Relaxed crystal structures

Cu2Te (C2/m), relaxed in r2SCAN+rVV10:
{"group": "C2/m", "cell": {"a": 7.808, "b": 3.878, "c": 7.525, "beta": 99.45}, "sites": [["Cu", "4i", 0.0217, 0, 0.3367], ["Cu", "4i", 0.3414, 0, 0.4432], ["Te", "4i", 0.3049, 0, 0.7923]]}

Cu3Sn (Pmmn), relaxed in r2SCAN+rVV10:
{"group": "Pmmn", "origin": 2, "cell": {"a": 4.25, "b": 5.456, "c": 4.771}, "sites": [["Cu", "2a", 0.25, 0.25, 0.2007], ["Cu", "4e", 0.25, 0.5032, 0.6553], ["Sn", "2b", 0.25, 0.75, 0.1578]]}

Cu3Sn (Pmmn), relaxed in optB88-vdW:
{"group": "Pmmn", "origin": 2, "cell": {"a": 4.276, "b": 5.583, "c": 4.94}, "sites": [["Cu", "2a", 0.25, 0.25, 0.2147], ["Cu", "4e", 0.25, 0.5063, 0.6516], ["Sn", "2b", 0.25, 0.75, 0.1513]]}

TiCu (P4/nmm), relaxed in r2SCAN+rVV10:
{"group": "P4/nmm", "origin": 2, "cell": {"a": 3.09, "c": 5.85}, "sites": [["Ti", "2c", 0.25, 0.25, 0.146], ["Cu", "2c", 0.25, 0.25, 0.609]]}

ZrCu2Zn (Fm-3m), relaxed in r2SCAN+rVV10:
{"group": "Fm-3m", "cell": {"a": 6.137}, "sites": [["Zr", "4a", 0, 0, 0], ["Cu", "8c", 0.25, 0.25, 0.25], ["Zn", "4b", 0.5, 0.5, 0.5]]}

CuBe (Pm-3m), relaxed in r2SCAN+rVV10:
{"group": "Pm-3m", "cell": {"a": 2.667}, "sites": [["Cu", "1a", 0, 0, 0], ["Be", "1b", 0.5, 0.5, 0.5]]}

ZrCu5 (F-43m), relaxed in r2SCAN+rVV10:
{"group": "F-43m", "cell": {"a": 6.798}, "sites": [["Zr", "4a", 0, 0, 0], ["Cu", "4c", 0.25, 0.25, 0.25], ["Cu", "16e", 0.6241, 0.6241, 0.6241]]}

ThCu2 (P6/mmm), relaxed in r2SCAN+rVV10:
{"group": "P6/mmm", "cell": {"a": 4.343, "c": 3.473}, "sites": [["Th", "1a", 0, 0, 0], ["Cu", "2d", "1/3", "2/3", 0.5]]}

ZrCu (Cm), relaxed in r2SCAN+rVV10:
{"group": "Cm", "cell": {"a": 6.547, "b": 8.202, "c": 5.249, "beta": 102.89}, "sites": [["Zr", "2a", 0, 0, 0], ["Zr", "2a", 0.4972, 0, 0.0315], ["Zr", "4b", 0.1336, 0.2786, 0.6112], ["Cu", "2a", 0.3043, 0, 0.4736], ["Cu", "2a", 0.8918, 0, 0.4579], ["Cu", "4b", 0.2863, 0.2504, 0.1708]]}

Zr2Cu (I4/mmm), relaxed in r2SCAN+rVV10:
{"group": "I4/mmm", "cell": {"a": 3.207, "c": 11.15}, "sites": [["Zr", "4e", 0, 0, 0.3465], ["Cu", "2a", 0, 0, 0]]}

Hf2Cu (I4/mmm), relaxed in r2SCAN+rVV10:
{"group": "I4/mmm", "cell": {"a": 3.147, "c": 11.093}, "sites": [["Hf", "4e", 0, 0, 0.3442], ["Cu", "2a", 0, 0, 0]]}
